Relaxed point defects in BaSr3Fe2Ti2O12 (P4/mmm)

Each is one defect in a periodic cell, named by the atoms that it adds and removes. Nearby atoms may have rearranged, and its site needn't be the most stable one. Unless it was free, the lattice is the bulk crystal's, which may come from another functional.

One O vacancy (Ba5Fe10O59Sr15Ti10, net moment 42 μB), relaxed in r2SCAN+U:
99
Lattice="-3.9095 -7.819 0 -7.819 3.9095 0 3.9095 0 -15.6184" pbc="T T T"
Ba -1.947 -1.955 -15.612
Ba 1.954 -1.956 -15.603
Ba -1.962 1.954 -15.615
O -7.822 -3.852 -15.451
O -3.912 0.002 -15.517
O 0.003 0.002 -15.521
O 0.003 -3.97 -15.447
O -3.938 -5.864 -13.598
Fe -7.822 -4.055 -13.598
O -1.869 -3.979 -13.575
Fe -3.909 -3.909 -13.613
O -5.952 -3.839 -13.575
Fe 0.002 -3.765 -13.597
O -3.882 -1.955 -13.599
O -5.963 -0.117 -13.555
Fe -3.902 -0.053 -13.605
O -1.954 0 -13.567
Fe -0.007 0.054 -13.606
O 2.055 0.119 -13.558
O 0.045 -1.864 -13.511
O -3.954 1.864 -13.509
O -0.014 -4.122 -11.773
O -7.809 -3.701 -11.769
O -3.911 -3.907 -11.688
Sr -1.97 -1.944 -11.696
O -3.913 -0.076 -11.722
O 0.008 0.072 -11.723
Sr -1.938 1.943 -11.697
Sr -5.864 1.954 -11.681
Sr -2.018 -5.858 -11.644
Sr -5.801 -1.96 -11.643
O -0.009 -1.974 -9.883
O -3.9 1.976 -9.886
O -5.869 -3.911 -9.762
O -1.954 -3.907 -9.76
O -5.866 0.016 -9.789
O -1.954 0.001 -9.774
O 1.959 -0.016 -9.782
O -3.904 -5.87 -9.733
Ti -7.815 -3.903 -9.736
Ti -3.909 -3.911 -9.739
Ti -0.003 -3.918 -9.729
O -7.82 -1.957 -9.684
O -3.916 -1.946 -9.724
Ti -3.908 0.009 -9.741
Ti -0.001 -0.009 -9.744
Sr -5.858 -5.863 -7.791
Sr -1.96 -5.866 -7.784
O -7.822 -3.975 -7.827
O -3.918 -3.915 -7.82
O 0.01 -3.853 -7.844
Sr -5.859 -1.952 -7.783
Sr -1.96 -1.957 -7.791
O 0.01 -0.061 -7.846
O -3.917 0.079 -7.844
Sr -5.865 1.954 -7.783
O -3.913 -5.871 -5.914
O -9.772 -3.906 -5.88
O -5.87 -3.907 -5.873
Ti -3.906 -3.91 -5.855
O -1.95 -3.915 -5.901
O -7.819 -1.957 -5.92
O 0.002 -1.956 -5.867
O -3.906 -1.949 -5.926
O -5.863 -0.003 -5.896
O -1.957 0.001 -5.91
Ti -7.819 -3.912 -5.839
Ti -7.817 0.007 -5.833
Ti -3.91 -0.001 -5.832
Ti -0.004 -0.003 -5.838
O -3.912 1.959 -5.828
O -3.893 -3.906 -3.952
Sr -5.869 -5.862 -3.88
O -7.823 -3.88 -3.903
Sr -9.77 -1.952 -3.879
Sr -5.864 -1.957 -3.869
Sr -1.955 -1.958 -3.866
O -7.816 -0.005 -3.942
O -3.907 -0.041 -3.939
O -0.019 0.011 -3.948
Sr -5.863 1.956 -3.869
O -3.91 -5.861 -2.001
O -9.783 -3.907 -2.02
Fe -7.82 -3.906 -1.979
O -5.858 -3.911 -2.023
Fe -3.907 -3.915 -2.007
O -1.948 -3.905 -1.998
O -3.909 -1.974 -1.978
O -7.818 -1.936 -2.003
Fe -7.818 0.004 -1.984
O -5.863 0 -2.001
Fe -3.909 -0.008 -1.986
O -1.961 -0.005 -1.996
Fe -0.003 0.007 -2.003
O -3.91 1.94 -2.027
O -7.82 1.966 -1.991
Ba -5.896 -5.861 -0.027
O -7.82 -3.912 -0.032
Ba -9.744 -1.956 -0.024
